Relaxed structures: amorphous SiO2/HfO2 with an oxide layer of 50% Bi and 50% Ta

Each slab has the added oxide between SiO2 below and HfO2 above. Learned potentials melted, quenched and relaxed it. DFT then relaxed only its middle, for up to 12 steps.

A slab (Bi4Hf24O112Si24Ta4), relaxed in r2SCAN:
168
Lattice="10.5 0 0 0 10.5 0 0 0 30" pbc="T T F"
O 2.104 0.169 5.521
O 1.002 2.716 5.459
O 2.278 7.878 5.48
O 9.487 4.816 5.576
O 1.642 5.239 5.587
O 3.65 2.209 5.724
O 10.461 9.365 5.783
Si 0.465 4.179 6.001
Si 2.14 1.703 6.073
Si 1.547 9.244 6.062
O 7.857 9.764 6.129
O 6.905 5.936 6.224
O 4.192 6.049 6.166
Si 2.596 6.413 6.185
O 9.032 7.354 6.167
O 5.622 3.816 6.323
Si 8.516 5.862 6.437
O 6.033 1.217 6.495
Si 9.152 8.893 6.595
Si 4.952 2.414 6.671
Si 5.515 5.344 6.838
Si 6.982 0.121 7.198
O 0.287 3.91 7.591
O 2.01 1.713 7.709
O 2.138 6.531 7.74
O 1.738 9.137 7.666
O 8.753 5.523 8.001
O 6.092 9.52 8.028
O 8.085 0.843 8.181
O 4.447 2.524 8.222
O 9.304 9.105 8.23
O 5.449 5.414 8.474
O 3.814 0.083 8.589
Si 2.284 7.912 8.563
Si 9.769 4.477 8.691
Si 3.244 1.565 8.752
O 3.886 8.082 8.811
Si 4.805 9.402 8.999
Si 8.955 10.379 9.163
O 8.764 3.343 9.319
O 10.299 0.482 9.86
O 0.198 4.949 9.912
O 1.578 7.755 10.016
Si 5.687 5.568 10.06
O 2.973 1.921 10.305
O 5.364 9.726 10.432
O 7.991 10.037 10.421
O 6.503 4.247 10.475
Si 7.881 3.46 10.674
O 6.467 6.87 10.763
O 4.39 5.837 11.073
O 7.391 2.034 11.233
Si 0.037 0.115 11.454
Si 10.37 4.929 11.496
Si 0.962 7.737 11.529
O 0.005 9.022 11.64
Si 7.803 0.539 11.693
O 8.859 4.304 11.702
Si 2.847 1.442 11.858
O 10.447 6.5 11.87
O 1.439 0.669 11.957
Si 5.326 6.87 12.007
Si 5.177 9.869 12
O 4.016 0.421 12.304
O 9.291 0.71 12.301
O 0.878 4.087 12.382
O 4.835 8.36 12.457
O 6.606 10.401 12.602
O 2.08 7.755 12.699
O 2.866 2.635 12.939
O 5.811 6.243 13.396
Si 1.584 3.358 13.66
Bi 8.132 6.057 13.903
O 0.591 2.222 14.257
Ta 2.119 8.156 14.616
O 2.018 4.359 14.834
O 9.968 5.274 14.826
O 9.102 0.253 14.858
O 8.089 7.87 14.957
O 0.511 8.901 14.987
O 3.474 9.234 15.063
Bi 6.064 8.698 15.442
O 7.059 5.189 15.479
Bi 4.81 5.37 15.582
Ta 9.935 1.656 15.655
O 2.223 6.644 15.742
O 8.392 2.685 15.825
Ta 0.731 5.308 16.135
Hf 9.273 9.123 16.169
O 7.351 9.803 16.577
O 0.326 3.512 16.776
O 5.39 3.797 16.842
O 10.271 6.975 16.799
O 5.367 7.074 16.783
O 0.021 0.299 16.889
Hf 7.476 3.917 17.038
O 8.882 4.773 18.25
O 6.822 2.495 18.445
O 1.113 5.407 18.435
O 9.261 8.944 18.352
O 3.943 5.449 18.542
O 4.009 8.596 18.544
Bi 5.235 0.073 18.569
O 9.31 1.854 18.608
O 4.089 2 18.637
O 6.474 5.409 18.628
O 6.52 8.52 18.702
O 1.267 8.893 18.68
O 1.308 1.851 18.773
Hf 0.056 7.268 18.771
Hf 10.497 3.508 18.899
Ta 5.19 7.076 18.947
Hf 0.044 0.171 18.971
Hf 5.097 3.695 18.956
Hf 7.905 1.9 20.108
Hf 7.858 5.277 20.127
Hf 2.551 5.378 20.111
O 8.998 7.023 20.065
Hf 2.675 8.834 20.139
Hf 7.895 8.833 20.077
O 3.787 0.051 20.218
Hf 2.715 1.852 20.163
O 9.03 0.055 20.349
O 6.529 0.179 20.378
O 3.836 7.057 20.431
O 9.048 3.611 20.458
O 3.704 3.7 20.452
O 1.26 7.069 20.533
O 1.305 0.082 20.626
O 6.447 3.635 20.609
O 1.22 3.728 20.554
O 6.443 7.005 20.596
O 2.383 1.861 22.246
O 7.63 1.857 22.234
O 7.633 5.364 22.236
O 2.383 8.854 22.245
O 7.631 8.856 22.24
O 2.386 5.359 22.252
O 5.103 1.849 22.434
O 10.358 1.859 22.435
O 5.108 5.353 22.443
O 10.36 5.356 22.44
O 5.107 8.85 22.44
O 10.358 8.857 22.434
Hf 0.974 0.107 22.725
Hf 6.22 0.102 22.723
Hf 0.976 3.608 22.734
Hf 6.219 3.601 22.718
Hf 0.977 7.107 22.731
Hf 6.225 7.102 22.728
Hf 3.639 1.849 23.831
Hf 8.886 1.856 23.819
Hf 3.642 5.349 23.836
Hf 8.886 5.356 23.823
Hf 3.639 8.848 23.831
Hf 8.889 8.857 23.822
O 2.347 0.106 24.197
O 7.595 0.112 24.192
O 10.036 0.107 24.248
O 2.347 3.601 24.209
O 7.594 3.609 24.185
O 2.347 7.108 24.208
O 7.596 7.107 24.201
O 10.036 7.108 24.249
O 4.79 0.099 24.256
O 4.79 3.596 24.253
O 10.034 3.605 24.255
O 4.79 7.098 24.258

A slab (Bi4Hf24O112Si24Ta4), relaxed in r2SCAN:
168
Lattice="10.5 0 0 0 10.5 0 0 0 30" pbc="T T F"
O 3.56 4.599 5.323
O 1.228 3.155 5.526
O 5.62 2.829 5.65
O 6.222 5.467 5.577
O 1.014 5.761 5.676
O 0.452 0.403 5.921
O 6.392 0.08 6.034
Si 5.069 4.354 5.97
Si 2.032 4.522 5.975
O 8.871 6.285 5.991
O 6.923 8.059 6.099
O 0.21 8.219 6.181
Si 7.275 6.494 6.332
Si 0.953 1.858 6.487
Si 10.4 6.647 6.477
Si 6.131 1.59 6.602
Si 7.186 9.444 6.913
Si 10.399 9.663 6.854
O 8.786 9.761 7.024
O 2.431 1.623 7.097
O 7.603 1.926 7.161
O 10.278 2.245 7.541
O 4.848 4.446 7.577
O 2.263 4.556 7.587
O 5.017 1.381 7.755
O 8.531 4.134 7.917
O 7.056 6.276 7.924
Si 8.781 2.547 8.048
O 0.083 6.417 8.088
Si 3.51 1.493 8.289
O 0.661 9.747 8.299
O 6.623 9.384 8.448
Si 3.548 4.322 8.546
Si 7.683 5.137 8.855
O 3.064 0.186 9.098
O 3.448 2.837 9.193
O 8.669 1.946 9.53
Si 1.537 10.309 9.516
Si 10.323 6.078 9.65
O 3.741 5.428 9.681
O 8.744 5.902 9.803
O 6.779 4.434 9.998
Si 6.768 9.603 10.035
O 0.827 1.107 10.2
O 0.607 4.724 10.158
O 8.417 9.674 10.245
Si 8.301 0.801 10.6
O 1.694 9.2 10.646
O 6.648 0.651 10.661
O 0.176 7.202 10.757
O 5.717 8.652 10.812
Si 3.876 5.406 11.295
Si 0.375 1.373 11.748
Si 1.092 4.383 11.688
Si 6.73 4.455 11.652
O 3.837 6.974 11.698
O 2.684 4.485 11.839
O 9.274 1.073 11.86
O 5.165 4.72 11.927
Si 4.662 8.317 12.006
O 0.633 2.907 12.143
Si 1.924 9.424 12.225
O 7.173 3.043 12.27
O 7.523 5.625 12.437
Si 0.191 7.073 12.38
O 3.552 9.501 12.362
O 1.229 0.331 12.669
O 0.545 5.519 12.695
O 1.286 8.137 12.961
O 9.312 7.335 13.141
O 5.403 8.298 13.43
Si 8.244 6.258 13.76
Hf 7.031 1.968 13.932
O 5.445 0.782 13.976
O 8.629 1.072 14.561
O 9.002 5.07 14.612
Ta 4.812 9.645 14.661
O 7.297 7.064 14.751
O 3.066 9.557 15.26
O 6.658 2.998 15.493
O 5.888 9.318 16.049
O 8.988 9.359 16.008
Ta 9.123 0.699 16.368
O 9.59 2.731 16.375
Ta 9.28 4.567 16.445
Bi 7.488 7.971 16.612
O 3.752 7.157 16.683
Bi 2.037 8.274 16.736
O 4.128 3.791 16.803
Bi 2.366 2.559 16.963
O 0.285 5.494 16.952
O 0.39 0.472 17.12
O 7.782 5.494 17.089
O 4.172 1.211 17.182
Hf 5.714 2.592 17.197
O 7.482 0.864 17.345
Bi 4.031 5.671 18.223
O 6.125 4.026 18.606
O 1.981 4.054 18.589
O 2.427 9.476 18.579
O 9.287 4.22 18.765
O 2.036 6.84 18.813
O 5.995 6.828 18.861
O 5.901 9.65 18.946
O 9.109 9.6 18.913
O 2.253 1.536 18.95
O 9.277 6.796 18.987
O 9.245 1.502 19.079
O 5.838 1.585 19.092
Hf 0.479 5.504 19.131
Hf 0.479 0.292 19.176
Hf 4.09 0.286 19.169
Hf 7.573 5.503 19.201
Ta 7.534 0.248 19.389
O 4.014 4.031 20.45
Hf 2.345 8.076 20.415
Hf 5.739 8.101 20.432
Hf 2.293 2.994 20.453
Hf 9.315 2.961 20.463
Hf 5.728 3.054 20.505
Hf 9.299 8.15 20.462
O 0.598 9.27 20.492
O 4.002 9.324 20.576
O 0.533 4.108 20.679
O 7.548 4.076 20.716
O 7.524 9.341 20.757
O 0.549 1.547 20.876
O 4.004 1.513 20.862
O 7.542 1.488 20.907
O 0.529 6.773 20.899
O 7.544 6.798 20.906
O 4.034 6.861 20.867
O 2.279 2.681 22.565
O 5.781 2.685 22.562
O 9.273 2.688 22.566
O 2.295 7.93 22.558
O 5.788 7.934 22.558
O 9.28 7.935 22.564
O 2.283 0.155 22.754
O 5.787 0.158 22.753
O 9.285 0.158 22.756
O 2.287 5.403 22.757
O 5.787 5.406 22.76
O 9.287 5.409 22.768
Hf 0.534 1.271 23.047
Hf 4.035 1.272 23.042
Hf 7.535 1.277 23.045
Hf 0.539 6.519 23.047
Hf 4.039 6.522 23.044
Hf 7.535 6.525 23.05
Hf 2.289 9.184 24.143
Hf 5.788 9.187 24.142
Hf 9.286 9.188 24.148
Hf 2.285 3.935 24.15
Hf 5.784 3.935 24.15
Hf 9.283 3.936 24.154
O 0.529 2.639 24.52
O 4.034 2.641 24.517
O 7.528 2.643 24.523
O 0.544 7.89 24.514
O 4.043 7.892 24.515
O 7.532 7.894 24.522
O 0.539 5.081 24.58
O 4.033 5.085 24.576
O 7.534 5.086 24.579
O 0.537 10.33 24.573
O 4.036 10.334 24.567
O 7.538 10.337 24.57

A slab (Bi4Hf24O112Si24Ta4), relaxed in r2SCAN:
168
Lattice="10.5 0 0 0 10.5 0 0 0 30" pbc="T T F"
O 8.038 7.598 5.37
O 9.515 9.741 5.392
O 1.297 8.131 5.455
O 1.598 0.231 5.62
O 1.614 5.299 5.572
O 8.597 4.931 5.755
O 6.602 9.758 5.848
O 2.584 2.646 5.869
Si 8.099 9.102 5.999
Si 0.568 9.525 5.953
O 4.185 0.449 6.33
Si 8.619 6.443 6.333
Si 1.216 6.733 6.296
O 0.085 3.268 6.367
Si 1.607 3.85 6.377
Si 2.69 1.112 6.452
O 10.165 6.702 6.735
Si 9.147 3.828 6.831
O 7.977 2.748 6.997
Si 5.559 10.349 6.988
O 2.138 6.81 7.631
O 8.351 9.051 7.611
O 0.426 9.484 7.579
O 6.371 1.012 7.735
O 7.773 6.522 7.706
O 2.039 4.202 7.896
O 2.243 1.185 8.021
O 9.152 0.88 8.197
Si 7.746 1.691 8.192
O 5.19 9.317 8.22
O 9.245 4.48 8.339
Si 9.56 9.828 8.367
Si 2.451 5.575 8.643
Si 8.066 5.465 8.887
O 4.051 5.562 8.889
O 4.361 2.932 9.033
O 6.657 4.666 8.966
Si 3.159 1.801 9.282
Si 5.101 4.395 9.436
O 7.585 2.347 9.657
Si 5.108 9.849 9.748
O 3.896 0.454 9.909
O 9.619 9.433 9.937
O 1.696 5.803 10.091
O 6.455 0.125 10.187
O 2.074 2.415 10.291
O 8.612 5.802 10.341
O 5.124 8.631 10.794
Si 7.217 1.352 10.87
O 10.148 3.423 11.112
O 5.288 4.383 11.055
Si 9.031 9.711 11.447
Si 1.15 2.892 11.543
Si 9.214 4.76 11.46
O 8.518 0.757 11.556
Si 1.39 5.745 11.723
O 7.801 8.69 11.727
O 6.253 2.107 11.916
O 10.308 5.756 12.132
Si 6.206 8.382 12.075
Si 6.281 3.749 12.194
O 1.892 4.227 12.168
O 7.857 4.192 12.171
O 1.149 1.57 12.489
O 5.984 6.889 12.54
O 2.079 6.991 12.512
O 10.225 9.766 12.531
Bi 4.317 0.468 12.964
O 5.756 9.535 13.151
O 2.175 9.647 13.245
Si 0.825 0.186 13.335
O 5.54 3.898 13.582
Bi 4.487 5.933 13.818
Si 1.937 8.045 13.824
O 0.516 7.938 14.472
O 4.918 1.319 14.674
O 0.544 0.574 14.837
O 3.181 7.702 14.813
O 5.826 6.239 15.266
O 8.495 6.823 15.462
Ta 5.242 2.933 15.627
O 3.877 4.211 15.646
Bi 9.479 8.703 15.725
O 6.96 3.755 15.786
Ta 7.332 5.671 16.277
O 2.178 9.797 16.518
O 1.199 5.443 16.591
O 10.408 2.419 16.832
O 2.399 2.466 16.842
Ta 1.171 0.954 16.854
Hf 3.226 8.143 16.96
Ta 2.566 4.42 17.238
O 5.253 2.229 17.286
O 8.902 4.781 17.317
O 4.903 8.973 17.268
O 10.311 7.76 17.363
O 10.071 10.346 17.388
Bi 8.534 2.585 17.548
O 3.685 6.108 17.575
O 6.545 6.245 17.805
Hf 10.358 5.899 18.318
O 2.1 8.015 18.711
O 1.506 0.597 18.797
O 3.831 3.936 18.809
O 1.336 4.525 18.862
O 7.49 8.291 18.871
Hf 0.335 9.218 18.945
O 6.78 0.693 18.97
Hf 5.751 9.317 19.051
O 6.348 3.985 19.183
Hf 5.11 5.699 19.153
Hf 5.25 2.184 19.399
O 4.287 0.268 19.613
O 8.836 2.497 19.74
O 9.003 5.469 19.838
O 10.167 7.48 19.777
O 4.632 7.764 19.753
O 9.429 9.85 20.281
Hf 2.545 0.794 20.547
Hf 2.499 4.106 20.549
Hf 8.257 7.577 20.47
Hf 8.004 0.661 20.572
Hf 7.782 4.138 20.568
Hf 2.752 7.446 20.594
O 3.872 5.652 20.736
O 3.821 2.451 20.773
O 6.742 5.996 20.924
O 1.726 9.373 20.938
O 1.346 2.417 21.046
O 6.78 9.451 21.04
O 6.611 2.309 21.075
O 1.458 5.931 21.064
O 2.624 0.662 22.672
O 7.874 0.662 22.677
O 2.622 4.162 22.674
O 7.874 4.162 22.678
O 2.624 7.662 22.671
O 7.876 7.661 22.677
O 0.096 0.662 22.865
O 5.346 0.662 22.869
O 0.094 4.163 22.869
O 5.344 4.16 22.868
O 0.095 7.663 22.868
O 5.348 7.661 22.868
Hf 1.21 2.413 23.156
Hf 6.462 2.412 23.161
Hf 1.21 5.914 23.155
Hf 6.461 5.91 23.159
Hf 1.211 9.412 23.154
Hf 6.462 9.412 23.158
Hf 3.874 0.66 24.258
Hf 9.127 0.661 24.26
Hf 3.873 4.16 24.259
Hf 9.124 4.161 24.263
Hf 3.874 7.661 24.256
Hf 9.125 7.662 24.261
O 2.579 2.414 24.631
O 7.831 2.414 24.636
O 2.578 5.916 24.63
O 7.829 5.913 24.635
O 2.58 9.415 24.628
O 7.83 9.414 24.634
O 5.021 2.411 24.686
O 10.272 2.41 24.682
O 5.019 5.91 24.681
O 10.271 5.912 24.683
O 5.021 9.41 24.681
O 10.273 9.412 24.681

A slab (Bi4Hf24O112Si24Ta4), relaxed in r2SCAN:
168
Lattice="10.5 0 0 0 10.5 0 0 0 30" pbc="T T F"
O 3.55 8.438 5.298
O 6.117 7.909 5.359
O 8.722 7.001 5.53
O 0.806 8.001 5.492
O 2.307 5.9 5.739
Si 2.321 7.546 5.92
O 5.354 0.035 5.957
O 6.654 5.325 6
Si 4.986 8.916 5.984
Si 7.18 6.887 6.09
O 6.625 2.439 6.362
Si 10.06 7.42 6.396
O 7.717 10.283 6.826
Si 6.469 0.862 6.882
O 0.992 3.598 6.933
Si 6.401 3.985 6.943
Si 1.484 5.181 6.987
O 0.138 6.085 7.157
O 9.618 8.591 7.448
O 4.889 4.062 7.512
O 2.421 7.739 7.535
O 7.299 7.582 7.576
O 4.834 8.659 7.591
Si 8.091 9.01 7.813
O 7.447 4.266 8.142
O 2.571 5.163 8.213
Si 1.266 2.675 8.268
O 0.709 1.144 8.38
Si 3.432 8.661 8.385
O 2.777 10.134 8.378
O 6.251 1.048 8.507
O 2.889 2.609 8.459
Si 3.678 4.028 8.579
O 7.836 9.575 9.303
Si 1.601 0.175 9.358
O 0.676 3.563 9.515
Si 7.228 4.91 9.613
Si 6.778 0.217 9.814
O 3.463 7.984 9.835
O 5.907 5.881 9.897
O 0.673 9.517 10.034
O 4.07 4.098 10.14
O 8.491 5.715 10.168
O 1.824 5.874 10.492
O 2.256 1.021 10.578
O 6.662 3.77 10.631
O 5.608 9.959 10.662
Si 1.14 4.44 10.8
O 7.514 1.211 10.869
Si 5.315 4.736 10.952
Si 2.793 7.075 10.987
O 9.875 7.508 11.274
Si 0.445 8.687 11.419
Si 9.278 6.033 11.533
O 10.33 4.809 11.64
O 2.057 3.492 11.734
O 3.959 6.396 11.837
Si 2.397 1.925 11.901
O 1.862 8.061 11.896
O 6.522 7.785 12.091
Si 5.846 9.265 12.138
Si 7.495 1.174 12.493
O 3.847 1.776 12.6
O 5.342 4.639 12.586
O 10.443 9.639 12.617
O 1.268 1.37 12.933
O 6.901 10.237 12.928
O 9.042 1.323 12.985
O 8.634 5.909 13.046
O 4.518 9.005 13.062
Si 10.416 0.581 13.31
O 6.726 2.271 13.387
Bi 5.18 6.941 13.472
Bi 4.9 3.024 13.897
O 0.589 5.57 14.138
Si 9.468 5.206 14.268
O 9.223 3.621 14.422
O 0.067 0.502 14.936
Bi 2.295 10.172 15.08
O 1.198 8.409 15.232
O 3.27 6.387 15.332
Ta 1.496 6.608 15.444
O 9.126 5.862 15.732
Bi 9.074 2.04 15.773
O 4.297 1.531 16.018
O 4.011 9.203 16.198
O 0.043 3.097 16.85
O 0.971 6.165 17.213
O 2.175 0.109 17.256
Hf 9.579 4.756 17.314
O 6.239 6.909 17.301
O 7.927 3.456 17.43
Ta 4.246 0.533 17.491
Ta 4.858 8.098 17.513
O 5.913 9.909 17.531
O 3.578 7.09 18.502
O 5.615 1.457 18.833
O 3.667 9.504 18.901
O 3.138 1.545 19
O 8.547 5.393 18.97
O 1.06 8.443 18.991
O 8.2 1.214 19.126
O 0.593 1.298 19.121
Hf 6.97 3.022 19.145
O 0.423 4.642 19.058
O 5.916 4.789 19.144
O 8.271 8.437 19.137
O 2.937 4.658 19.209
Hf 1.728 6.392 19.159
Ta 1.737 10.176 19.237
O 5.777 8.303 19.316
Hf 6.908 6.578 19.364
Hf 6.943 10.081 19.413
Hf 1.647 3.045 19.519
Hf 9.571 1.295 20.61
Hf 4.408 4.81 20.601
O 0.21 6.614 20.625
Hf 4.216 8.309 20.632
Hf 9.598 8.339 20.62
Hf 4.363 1.39 20.673
Hf 9.571 4.888 20.667
O 0.198 10.053 20.698
O 8.15 3.228 20.847
O 5.45 3.043 20.852
O 0.18 3.059 20.941
O 5.41 6.561 20.883
O 5.477 10.19 20.865
O 2.846 6.73 21.01
O 2.772 10.153 21.012
O 2.871 2.998 21.121
O 8.156 6.609 21.11
O 8.199 10.11 21.121
O 4.007 1.375 22.732
O 9.256 1.372 22.73
O 4.008 4.864 22.73
O 9.256 4.869 22.73
O 4.01 8.365 22.726
O 9.262 8.367 22.73
O 1.477 1.367 22.921
O 6.728 1.369 22.924
O 1.478 4.866 22.921
O 6.729 4.867 22.926
O 1.482 8.368 22.928
O 6.733 8.366 22.918
Hf 2.597 3.118 23.212
Hf 7.846 3.118 23.212
Hf 2.597 6.616 23.208
Hf 7.849 6.617 23.212
Hf 2.594 10.119 23.211
Hf 7.846 10.119 23.206
Hf 0.008 1.368 24.315
Hf 5.259 1.367 24.317
Hf 0.01 4.867 24.315
Hf 5.259 4.865 24.318
Hf 0.009 8.366 24.317
Hf 5.262 8.365 24.31
O 1.157 3.115 24.738
O 3.964 3.125 24.691
O 6.408 3.114 24.742
O 9.214 3.125 24.688
O 1.159 6.615 24.738
O 3.966 6.618 24.68
O 6.409 6.619 24.738
O 9.216 6.619 24.687
O 1.153 10.119 24.74
O 3.963 10.12 24.681
O 6.404 10.114 24.731
O 9.21 10.121 24.683

A slab (Bi4Hf24O112Si24Ta4), relaxed in r2SCAN:
168
Lattice="10.5 0 0 0 10.5 0 0 0 30" pbc="T T F"
O 10.174 3.996 5.358
O 0.719 6.55 5.426
O 10.313 9.225 5.518
O 9.475 1.37 5.749
O 7.575 3.194 5.66
O 2.319 4.42 5.736
O 6.128 1.006 5.836
O 4.923 3.544 6.01
Si 0.816 5 5.99
Si 9.132 2.937 6.066
Si 0.765 8.012 6.129
O 2.261 8.677 6.189
Si 6.217 2.586 6.337
O 4.152 6.164 6.278
Si 10.264 0.127 6.403
O 5.412 8.695 6.412
Si 3.755 4.588 6.509
O 3.888 0.28 6.589
O 1.303 0.606 6.619
Si 5.433 10.312 6.73
Si 2.505 10.096 6.992
Si 4.936 7.294 7.155
O 0.504 5.069 7.588
O 6.242 6.45 7.602
O 9.269 3.171 7.67
O 0.287 7.834 7.674
O 9.679 10.195 7.865
O 6.409 2.52 7.962
O 8.171 8.088 8.023
O 3.454 4.271 8.073
O 6.099 10.469 8.213
Si 9.619 8.668 8.423
Si 9.75 4.507 8.455
O 4.032 7.667 8.459
O 8.523 5.543 8.582
Si 7.463 6.754 8.595
O 2.544 9.824 8.584
Si 6.594 1.3 9.023
Si 3.296 8.701 9.467
O 8.069 1.17 9.727
Si 3.253 4.375 9.655
O 10.251 4.104 9.937
O 9.806 8.433 9.993
O 2.072 5.439 10.104
O 6.881 7.073 10.07
O 5.569 1.631 10.235
O 2.351 3.103 10.249
O 4.638 4.668 10.432
O 4.457 9.377 10.364
O 2.219 8.087 10.513
Si 1.175 4.187 10.7
Si 8.504 1.001 11.301
Si 9.402 8.626 11.535
Si 6.863 7.078 11.687
O 8.449 9.911 11.669
Si 5.764 1.698 11.842
O 9.895 1.504 11.924
Si 5.024 4.662 12.03
Si 4.677 9.37 11.959
O 8.436 7.422 12.118
Si 1.915 8.235 12.1
O 7.339 1.684 12.186
O 6.372 5.609 12.183
O 0.912 4.261 12.268
O 5.804 8.21 12.264
O 0.358 8.838 12.274
O 5.239 3.092 12.438
O 5.099 0.347 12.454
O 3.214 9.099 12.668
O 3.864 5.16 12.978
O 1.847 6.966 13.054
Si 1.156 3.807 13.789
O 2.145 2.518 13.912
Bi 10.144 1.006 14.013
O 10.223 3.192 14.288
Bi 3.138 6.333 14.614
O 1.486 5.032 14.789
O 5.299 1.451 14.925
Bi 10.198 7.088 14.883
O 9.341 9.276 14.871
O 8.336 1.69 15.038
O 8.64 5.621 14.978
Hf 3.407 1.943 15.339
Hf 8.789 3.849 15.674
O 1.727 7.814 15.779
O 2.699 0.306 16.14
Ta 6.694 1.475 16.112
O 3.63 3.469 16.426
O 6.995 3.318 16.505
O 7.194 10.126 16.497
Ta 8.942 9.469 16.706
O 9.611 7.671 17.004
O 10.086 0.372 17.065
O 10.006 4.016 17.091
Hf 2.446 9.095 17.087
O 4.09 7.97 17.407
O 5.742 1.384 17.807
Bi 4.869 4.014 18.189
O 6.219 6.2 18.569
O 0.998 9.073 18.6
O 0.883 5.832 18.836
O 8.769 9.362 18.823
O 3.333 9.916 18.835
O 0.885 2.323 18.904
O 8.808 2.263 18.914
O 3.689 5.796 18.942
O 8.859 5.786 19
O 3.789 2.249 19.078
Hf 10.175 4.091 19.068
Ta 4.907 7.42 19.064
Hf 10.147 7.424 19.147
O 5.812 9.291 19.065
Hf 10.16 0.715 19.154
Ta 4.82 0.546 19.305
O 6.417 3.947 20.084
Hf 7.42 5.758 20.342
Hf 2.262 5.748 20.41
Hf 7.454 9.267 20.427
O 6.338 0.743 20.498
Hf 2.276 2.421 20.453
Hf 7.611 2.4 20.488
Hf 2.17 9.302 20.455
O 1.104 0.499 20.596
O 1.069 4.094 20.636
O 6.331 7.506 20.659
O 1.089 7.574 20.668
O 3.681 7.689 20.679
O 8.864 7.654 20.812
O 8.878 0.527 20.86
O 8.872 4.047 20.891
O 3.528 4.08 20.941
O 3.688 0.55 20.953
O 2.482 2.335 22.537
O 7.732 2.337 22.541
O 2.473 5.821 22.54
O 7.723 5.821 22.541
O 2.48 9.325 22.538
O 7.732 9.325 22.539
O 5.007 2.33 22.734
O 10.256 2.327 22.731
O 4.999 5.83 22.74
O 10.25 5.824 22.736
O 5.002 9.326 22.735
O 10.256 9.322 22.728
Hf 3.892 0.58 23.023
Hf 9.143 0.574 23.021
Hf 3.886 4.078 23.026
Hf 9.133 4.074 23.027
Hf 3.886 7.577 23.027
Hf 9.138 7.573 23.024
Hf 1.223 2.326 24.119
Hf 6.474 2.33 24.124
Hf 1.218 5.822 24.123
Hf 6.47 5.827 24.127
Hf 1.222 9.322 24.119
Hf 6.473 9.327 24.121
O 0.075 0.572 24.546
O 2.514 0.578 24.488
O 5.326 0.578 24.549
O 7.766 0.579 24.488
O 2.51 4.076 24.497
O 7.76 4.078 24.502
O 2.51 7.575 24.494
O 7.762 7.575 24.492
O 0.068 4.074 24.553
O 5.319 4.078 24.555
O 0.071 7.575 24.552
O 5.321 7.582 24.557
